Mg3Ti2Ru (P4/mmm)

Mg3Ti2Ru was built from Mg3Sc2Ru (P4/mmm; itself a constructed crystal) by replacing Sc by Ti.

Our DFT code relaxed the cell in r2SCAN, with our DFT code's soft PAW datasets, plane waves to 500 eV, Gaussian smearing of 0.1 eV. A copy was also relaxed with PBEsol (our DFT code).

Computing times, on virtual CPUs of a shared AMD EPYC server
Method | k-points | One run
r2SCAN (our DFT code) | 12×12×3 | 36 s on 1 CPU
PBEsol (our DFT code) | 12×12×3 | 26 s on 1 CPU
TM (VASP) | 12×12×3 | not given
r2SCAN+SOC (our DFT code) | 12×12×3 | 83 s on 2 CPUs
HSE12+SOC (our DFT code) | 10×10×3 | 4.6 min on 12 CPUs
HSE06 (our DFT code) | 10×10×3 | 44 s on 4 CPUs
PBEsol+DMFT (w2dynamics) | 12×12×4 | not given
One run is the wall time to compute the 6-atom cell from scratch, at fixed geometry with those k-points, plus any analysis of its bands, orbitals and charges, which differs between methods. DMFT's k-points and times are for primitive cells, which can have fewer atoms, and one run covers its bands and all the iterations of its loop.

The plasma energy is the unscreened one, from the bands' slopes on the Fermi surface, which was sampled on a fine grid of its own, and not on the k-mesh. It is not the plasmon's energy, which is shifted by transitions between bands. Among metals that have been measured, Drude fits to optical data mostly come within 10% of such values for simple and noble metals. They are up to about 40% lower for transition metals and their compounds, and lower still for strongly correlated ones. The mean over directions is a root mean square, and can be far from the value in any one direction: here the values in the basal plane and along c differ by a factor of up to 1.7. The product ρλ of resistivity and mean free path follows from the Fermi surface alone, which was sampled on a fine grid of its own, and not on the k-mesh. It assumes one mean free path λ for all electrons, and gives neither ρ nor λ by itself. The smaller it is, the less resistivity a thin film's or wire's surfaces add. As a guide to real films it is rough: among metals that have been measured, fits to resistivity against thickness match it for some, and are larger for most, at times tenfold. The mean over directions is a harmonic one, and can be far from the value in any one direction: here the values in the basal plane and along c differ by a factor of up to 2.6.

The crystal is tetragonal (P4/mmm). Its primitive cell in extended XYZ format, in Å:
6
Lattice="3.1033 0 0 0 3.1033 0 0 0 11.5112" pbc="T T T"
Mg 0 0 0
Mg 1.552 1.552 2.205
Mg 1.552 1.552 9.306
Ti 0 0 4.281
Ti 0 0 7.23
Ru 1.552 1.552 5.756

At 0 K, PBEsol finds an imaginary vibration in a supercell of 192 atoms, which may only come from too few k-points.

Property | Method and value
Formation energy (eV/atom) | r2SCAN gives −0.149, PBEsol gives −0.125
Volume per atom (Å³) | r2SCAN gives 18.48, PBEsol gives 18.23
Drude plasma energy (mean over directions), in eV | r2SCAN gives 3.12, PBEsol gives 3.25
Resistivity times mean free path, ρλ (mean over directions), in 10⁻¹⁶ Ω m² | r2SCAN gives 15.5, PBEsol gives 13.5

It has no band gap in r2SCAN, and the states at the Fermi level are mainly Ti d. It has none in HSE12+SOC or HSE06 either. Dynamical mean-field theory (PBEsol+DMFT in w2dynamics; U = 4.7 eV and J = 0.62 eV on Ru d; U = 3.7 eV and J = 0.57 eV on Ti d) describes the paramagnet at 600 K. Such results depend on U and J. The paramagnet is a Fermi liquid. It has a mass enhancement of 1.2 and no large unscreened d moment.